Relaxed structures: Pm-3m RbMnF3(111) on Pnma SrCO3(001)

2 cells of RbMnF3(111) on 2 of SrCO3(001), with [1-10] along [100]; the film is strained by −0.4% and −0.7% in the plane and +0.5% along its normal. The learned potential PET-MAD placed the film on the substrate, for up to three pairs of terminations. DFT then relaxed up to 6 Å on each side of the interface, with the rest of the substrate held and the rest of the film rigid, and the same atoms of each slab alone.

The interface (20 C, 48 F, 16 Mn, 60 O, 16 Rb and 20 Sr atoms), relaxed in r2SCAN+rVV10:
180
Lattice="0 5.9142 0 -10.2148 0 0 0 0 53.76" pbc="T T F"
O -6.387 0.753 6.684
O -1.279 0.753 6.684
Sr -8.938 1.605 6.925
Sr -3.83 1.605 6.925
O -7.508 3.472 7.533
O -5.261 3.467 7.536
O -2.401 3.472 7.533
O -0.154 3.467 7.536
C -6.385 0.563 7.942
C -1.278 0.563 7.942
C -6.385 3.491 8.154
C -1.278 3.491 8.154
O -7.493 0.512 8.611
O -5.275 0.505 8.607
O -2.386 0.512 8.611
O -0.167 0.505 8.607
O -6.386 3.569 9.449
O -1.278 3.569 9.449
Sr -8.938 4.474 9.492
Sr -3.831 4.474 9.492
Sr -6.383 1.447 10.881
Sr -1.276 1.447 10.881
O -8.938 2.358 10.919
O -3.831 2.358 10.919
O -10.056 5.388 11.7
O -7.82 5.388 11.7
O -4.949 5.388 11.7
O -2.712 5.388 11.7
C -8.938 2.432 12.201
C -3.831 2.432 12.201
C -8.938 5.389 12.35
C -3.831 5.389 12.35
O -10.056 2.431 12.851
O -7.82 2.431 12.851
O -4.949 2.431 12.851
O -2.712 2.431 12.851
O -8.938 5.327 13.639
O -3.831 5.327 13.639
Sr -6.384 4.395 13.674
Sr -1.277 4.395 13.674
O -6.384 0.587 15.116
O -1.277 0.587 15.116
Sr -8.938 1.519 15.081
Sr -3.831 1.519 15.081
O -7.503 3.483 15.903
O -5.266 3.483 15.903
O -2.395 3.483 15.903
O -0.158 3.483 15.903
C -6.384 0.525 16.405
C -1.277 0.525 16.405
C -6.384 3.482 16.553
C -1.277 3.482 16.553
O -7.503 0.526 17.055
O -5.266 0.526 17.055
O -2.395 0.526 17.055
O -0.158 0.526 17.055
O -6.384 3.544 17.842
O -1.277 3.544 17.842
Sr -8.938 4.476 17.877
Sr -3.831 4.476 17.877
Sr -6.384 1.438 19.284
Sr -1.277 1.438 19.284
O -8.938 2.37 19.319
O -3.831 2.37 19.319
O -10.056 5.388 20.106
O -7.82 5.388 20.106
O -4.949 5.388 20.106
O -2.712 5.388 20.106
C -8.938 2.432 20.608
C -3.831 2.432 20.608
C -8.938 5.389 20.756
C -3.831 5.389 20.756
O -10.056 2.431 21.258
O -7.82 2.431 21.258
O -4.949 2.431 21.258
O -2.712 2.431 21.258
O -8.94 5.318 22.04
O -3.83 5.323 22.039
Sr -6.381 4.405 22.056
Sr -1.286 4.396 22.099
O -6.376 0.612 23.475
O -1.3 0.608 23.524
Sr -8.965 1.508 23.465
Sr -3.822 1.524 23.481
O -0.202 3.432 24.344
O -7.492 3.467 24.264
O -5.266 3.517 24.292
O -2.428 3.481 24.364
C -1.286 0.506 24.816
C -6.394 0.572 24.765
C -6.386 3.549 24.925
C -1.311 3.488 25.011
O -0.16 0.45 25.429
O -7.519 0.55 25.386
O -5.285 0.595 25.419
O -2.396 0.488 25.463
Sr -8.898 4.485 26.078
O -6.405 3.736 26.196
Sr -3.918 4.569 26.175
O -1.295 3.625 26.283
Rb -6.479 1.591 27.886
Rb -1.216 5.619 28.048
F -8.782 0.11 28.142
F -3.889 0.298 28.281
F -8.871 3.272 28.251
F -4.048 3.305 28.255
Mn -3.275 1.87 29.379
Mn -8.245 4.699 29.502
Rb -9.865 1.851 30.511
F -2.22 3.28 30.501
Rb -4.779 4.774 30.541
F -7.311 0.272 30.605
F -2.212 0.462 30.582
F -7.303 3.313 30.649
F -9.947 4.824 30.627
F -4.83 1.806 30.683
Mn -6.541 1.788 31.84
Mn -1.46 4.784 31.779
F -0.605 0.323 33.041
F -8.283 1.802 33.003
Rb -3.133 1.817 33.026
F -0.6 3.294 33.006
F -3.168 4.768 32.981
F -5.712 0.325 33.063
F -5.708 3.272 33.067
Rb -8.261 4.764 33.058
Mn -9.968 1.805 34.251
Mn -4.86 4.762 34.251
F -9.116 0.327 35.469
F -4.009 0.327 35.469
Rb -6.563 1.805 35.469
F -1.455 1.805 35.469
F -9.116 3.284 35.469
F -4.009 3.284 35.469
F -6.563 4.762 35.469
Rb -1.455 4.762 35.469
Mn -3.158 1.805 36.687
Mn -8.265 4.762 36.687
F -7.414 0.327 37.906
F -2.307 0.327 37.906
Rb -9.968 1.805 37.906
F -4.86 1.805 37.906
F -7.414 3.284 37.906
F -2.307 3.284 37.906
F -9.968 4.762 37.906
Rb -4.86 4.762 37.906
Mn -6.563 1.805 39.124
Mn -1.455 4.762 39.124
F -5.711 0.327 40.342
F -0.604 0.327 40.342
F -8.265 1.805 40.342
Rb -3.158 1.805 40.342
F -5.711 3.284 40.342
F -0.604 3.284 40.342
Rb -8.265 4.762 40.342
F -3.158 4.762 40.342
Mn -9.968 1.805 41.56
Mn -4.86 4.762 41.56
Rb -6.549 1.806 42.599
F -1.45 1.804 42.629
F -6.557 4.761 42.629
Rb -1.443 4.763 42.599
F -9.147 0.322 42.739
F -4.038 0.331 42.742
F -9.146 3.287 42.742
F -4.039 3.279 42.739
Mn -3.141 1.806 43.831
Mn -8.248 4.763 43.831
F -7.338 0.279 44.887
F -2.231 0.378 44.886
F -2.232 3.234 44.887
F -7.337 3.334 44.886
F -4.9 1.805 45.164
F -10.008 4.762 45.165
Rb -9.866 1.807 45.256
Rb -4.759 4.765 45.257
Mn -6.628 1.808 45.936
Mn -1.52 4.765 45.936
F -7.816 1.807 47.282
F -2.709 4.764 47.282

The strained slab of Pm-3m RbMnF3(111) alone (48 F, 16 Mn and 16 Rb atoms), relaxed in r2SCAN+rVV10:
80
Lattice="0 5.9142 0 -10.2148 0 0 0 0 32" pbc="T T F"
Rb -6.597 1.81 6.377
Rb -1.488 4.764 6.375
F -9.021 0.318 6.524
F -3.899 0.342 6.518
F -9.014 3.298 6.522
F -3.917 3.276 6.527
Mn -3.25 1.809 7.649
Mn -8.358 4.766 7.648
Rb -9.894 1.808 8.747
Rb -4.786 4.766 8.746
F -7.299 0.279 8.771
F -2.193 0.38 8.775
F -2.191 3.233 8.771
F -7.3 3.34 8.773
F -4.843 1.805 8.922
F -9.95 4.764 8.923
Mn -6.576 1.806 10.034
Mn -1.468 4.763 10.034
F -8.294 1.805 11.188
F -3.187 4.761 11.188
F -5.738 0.333 11.257
F -0.631 0.32 11.258
Rb -3.157 1.805 11.258
F -5.738 3.275 11.258
F -0.631 3.293 11.257
Rb -8.264 4.762 11.258
Mn -9.987 1.805 12.424
Mn -4.88 4.762 12.424
F -9.136 0.327 13.642
F -4.028 0.327 13.642
Rb -6.582 1.805 13.642
F -1.474 1.805 13.642
F -9.136 3.284 13.642
F -4.028 3.284 13.642
F -6.582 4.762 13.642
Rb -1.474 4.762 13.642
Mn -3.177 1.805 14.86
Mn -8.284 4.762 14.86
F -7.433 0.327 16.078
F -2.326 0.327 16.078
Rb -9.987 1.805 16.078
F -4.88 1.805 16.078
F -7.433 3.284 16.078
F -2.326 3.284 16.078
F -9.987 4.762 16.078
Rb -4.88 4.762 16.078
Mn -6.582 1.805 17.297
Mn -1.474 4.762 17.297
F -5.731 0.327 18.515
F -0.623 0.327 18.515
F -8.284 1.805 18.515
Rb -3.177 1.805 18.515
F -5.731 3.284 18.515
F -0.623 3.284 18.515
Rb -8.284 4.762 18.515
F -3.177 4.762 18.515
Mn -9.987 1.805 19.733
Mn -4.88 4.762 19.733
Rb -6.568 1.806 20.772
F -1.469 1.803 20.802
F -6.576 4.76 20.801
Rb -1.462 4.763 20.772
F -9.166 0.322 20.911
F -4.057 0.331 20.914
F -9.165 3.287 20.914
F -4.058 3.279 20.911
Mn -3.161 1.806 22.004
Mn -8.268 4.763 22.004
F -7.357 0.279 23.06
F -2.25 0.378 23.058
F -2.251 3.234 23.06
F -7.356 3.334 23.059
F -4.92 1.805 23.337
F -10.027 4.761 23.338
Rb -9.885 1.807 23.429
Rb -4.778 4.764 23.43
Mn -6.647 1.808 24.109
Mn -1.54 4.765 24.109
F -7.835 1.807 25.455
F -2.728 4.764 25.455

The interface (20 C, 48 F, 16 Mn, 60 O, 16 Rb and 20 Sr atoms), relaxed in r2SCAN+rVV10:
180
Lattice="0 5.9142 0 -10.2148 0 0 0 0 51.84" pbc="T T F"
O -6.387 0.753 6.52
O -1.279 0.753 6.52
Sr -8.938 1.605 6.761
Sr -3.83 1.605 6.761
O -7.508 3.472 7.37
O -5.261 3.467 7.372
O -2.401 3.472 7.37
O -0.154 3.467 7.372
C -6.385 0.563 7.778
C -1.278 0.563 7.778
C -6.385 3.491 7.99
C -1.278 3.491 7.99
O -7.493 0.512 8.447
O -5.275 0.505 8.444
O -2.386 0.512 8.447
O -0.167 0.505 8.444
O -6.386 3.569 9.285
O -1.278 3.569 9.285
Sr -8.938 4.474 9.328
Sr -3.831 4.474 9.328
Sr -6.383 1.447 10.717
Sr -1.276 1.447 10.717
O -8.938 2.358 10.755
O -3.831 2.358 10.755
O -10.056 5.388 11.536
O -7.82 5.388 11.536
O -4.949 5.388 11.536
O -2.712 5.388 11.536
C -8.938 2.432 12.037
C -3.831 2.432 12.037
C -8.938 5.389 12.186
C -3.831 5.389 12.186
O -10.056 2.431 12.688
O -7.82 2.431 12.688
O -4.949 2.431 12.688
O -2.712 2.431 12.688
Sr -6.384 4.395 13.51
Sr -1.277 4.395 13.51
O -8.938 5.327 13.475
O -3.831 5.327 13.475
Sr -8.938 1.519 14.917
Sr -3.831 1.519 14.917
O -6.384 0.587 14.952
O -1.277 0.587 14.952
O -7.503 3.483 15.739
O -5.266 3.483 15.739
O -2.395 3.483 15.739
O -0.158 3.483 15.739
C -6.384 0.525 16.241
C -1.277 0.525 16.241
C -6.384 3.482 16.389
C -1.277 3.482 16.389
O -7.503 0.526 16.891
O -5.266 0.526 16.891
O -2.395 0.526 16.891
O -0.158 0.526 16.891
O -6.384 3.544 17.678
O -1.277 3.544 17.678
Sr -8.938 4.476 17.713
Sr -3.831 4.476 17.713
Sr -6.384 1.438 19.12
Sr -1.277 1.438 19.12
O -8.938 2.37 19.155
O -3.831 2.37 19.155
O -10.056 5.388 19.942
O -7.82 5.388 19.942
O -4.949 5.388 19.942
O -2.712 5.388 19.942
C -8.938 2.432 20.444
C -3.831 2.432 20.444
C -8.938 5.389 20.593
C -3.831 5.389 20.593
O -10.056 2.431 21.094
O -7.82 2.431 21.094
O -4.949 2.431 21.094
O -2.712 2.431 21.094
Sr -1.26 4.427 21.879
O -8.942 5.321 21.873
O -3.833 5.296 21.873
Sr -6.393 4.399 21.994
O -1.165 0.644 23.298
Sr -3.741 1.422 23.288
O -6.785 0.59 23.408
Sr -8.984 1.67 23.351
O -2.319 3.355 24.102
O -0.12 3.691 24.162
O -7.44 3.576 24.316
O -5.314 2.927 24.476
C -6.297 0.306 24.558
C -1.24 0.504 24.59
O -5.131 5.717 24.621
C -1.236 3.543 24.756
C -6.381 3.381 25.03
O -2.36 0.277 25.134
O -0.165 0.651 25.294
O -6.997 0.515 25.637
Sr -3.783 4.192 26.034
O -1.302 3.663 26.052
Sr -8.887 4.767 26.11
O -6.365 3.716 26.278
F -9.013 2.481 26.74
F -4.079 0.443 27.039
Mn -5.945 0.036 27.456
Mn -0.637 2.444 27.521
F -7.77 5.604 28.4
F -2.491 2.738 28.572
F -10.135 4.204 28.617
F -4.949 4.28 28.63
Rb -7.517 2.777 28.858
Rb -2.401 5.671 28.917
F -0.043 1.211 28.979
F -5.387 1.254 29.079
Mn -4.175 2.734 29.865
Mn -9.247 5.62 29.942
F -8.34 1.183 31.169
F -3.262 1.276 31.156
Rb -0.755 2.713 31.23
F -8.392 4.174 31.161
F -3.272 4.195 31.16
F -0.691 5.607 31.25
F -5.79 2.826 31.264
Rb -5.82 5.659 31.258
Mn -7.531 2.701 32.404
Mn -2.442 5.67 32.406
F -6.694 1.232 33.633
F -1.586 1.232 33.633
F -9.247 2.71 33.633
Rb -4.14 2.71 33.633
F -6.694 4.189 33.633
F -1.586 4.189 33.633
Rb -9.247 5.667 33.633
F -4.14 5.667 33.633
Mn -0.735 2.71 34.851
Mn -5.842 5.667 34.851
F -10.098 1.232 36.069
F -4.991 1.232 36.069
Rb -7.545 2.71 36.069
F -2.437 2.71 36.069
F -10.098 4.189 36.069
F -4.991 4.189 36.069
F -7.545 5.667 36.069
Rb -2.437 5.667 36.069
Mn -4.14 2.71 37.287
Mn -9.247 5.667 37.287
F -8.396 1.232 38.505
F -3.288 1.232 38.505
F -5.842 2.71 38.505
Rb -0.735 2.71 38.505
F -8.396 4.189 38.505
F -3.288 4.189 38.505
Rb -5.842 5.667 38.505
F -0.735 5.667 38.505
Mn -7.545 2.71 39.724
Mn -2.437 5.667 39.724
F -6.702 1.237 40.839
F -1.592 1.226 40.843
Rb -4.158 2.71 40.811
F -6.699 4.183 40.843
F -1.594 4.194 40.84
Rb -9.265 5.668 40.811
F -9.248 2.707 40.896
F -4.141 5.664 40.895
Mn -0.731 2.712 41.994
Mn -5.838 5.669 41.994
F -2.396 2.704 43.099
F -7.504 5.661 43.098
F -10.208 1.186 43.217
F -5.102 1.276 43.21
F -5.1 4.143 43.217
F -10.209 4.233 43.211
Rb -7.623 2.714 43.294
Rb -2.516 5.67 43.295
Mn -4.021 2.716 44.257
Mn -9.128 5.675 44.257
F -8.581 1.167 45.425
F -3.519 1.309 45.435
F -3.474 4.122 45.425
F -8.627 4.269 45.435
Rb -0.735 2.707 45.598
Rb -5.843 5.662 45.598

The strained slab of Pm-3m RbMnF3(111) alone (48 F, 16 Mn and 16 Rb atoms), relaxed in r2SCAN+rVV10:
80
Lattice="0 5.9142 0 -10.2148 0 0 0 0 32" pbc="T T F"
F -9.324 2.925 6.403
F -4.217 5.881 6.402
Mn -0.58 2.927 7.52
Mn -5.687 5.884 7.52
F -2.327 2.928 8.44
F -7.434 5.885 8.44
Rb -7.51 2.927 8.527
Rb -2.402 5.884 8.527
F -5.013 1.445 8.76
F -10.122 1.452 8.762
F -10.12 4.402 8.761
F -5.014 4.41 8.763
Mn -4.014 2.928 9.801
Mn -9.121 5.885 9.801
F -8.219 1.447 10.996
F -3.112 1.452 10.995
F -8.219 4.409 10.995
F -3.111 4.404 10.996
F -5.65 2.928 11.125
Rb -0.601 2.928 11.12
Rb -5.708 5.885 11.12
F -0.543 5.885 11.125
Mn -7.4 2.929 12.248
Mn -2.293 5.886 12.248
F -6.554 1.451 13.482
F -1.447 1.451 13.482
F -9.108 2.93 13.482
Rb -4.001 2.93 13.482
F -6.554 4.409 13.482
F -1.447 4.409 13.482
Rb -9.108 5.887 13.482
F -4.001 5.887 13.482
Mn -0.596 2.93 14.7
Mn -5.703 5.887 14.7
F -9.959 1.451 15.918
F -4.852 1.451 15.918
Rb -7.405 2.93 15.918
F -2.298 2.93 15.918
F -9.959 4.409 15.918
F -4.852 4.409 15.918
F -7.405 5.887 15.918
Rb -2.298 5.887 15.918
Mn -4.001 2.93 17.136
Mn -9.108 5.887 17.136
F -8.257 1.451 18.354
F -3.149 1.451 18.354
F -5.703 2.93 18.354
Rb -0.596 2.93 18.354
F -8.257 4.409 18.354
F -3.149 4.409 18.354
Rb -5.703 5.887 18.354
F -0.596 5.887 18.354
Mn -7.405 2.93 19.573
Mn -2.298 5.887 19.573
F -1.452 1.446 20.692
F -6.563 1.457 20.688
F -9.109 2.927 20.744
Rb -4.019 2.93 20.66
F -6.56 4.403 20.692
F -1.455 4.414 20.689
Rb -9.126 5.887 20.66
F -4.002 5.884 20.744
Mn -0.592 2.932 21.843
Mn -5.699 5.888 21.843
F -2.257 2.923 22.948
F -7.365 5.881 22.947
F -10.069 1.406 23.066
F -4.963 1.495 23.059
Rb -7.484 2.934 23.143
F -4.961 4.363 23.066
F -10.07 4.453 23.06
Rb -2.377 5.89 23.144
Mn -3.881 2.936 24.106
Mn -8.988 5.894 24.106
F -8.441 1.387 25.274
F -3.38 1.529 25.284
F -3.335 4.342 25.274
F -8.487 4.488 25.284
Rb -0.595 2.927 25.447
Rb -5.703 5.882 25.447
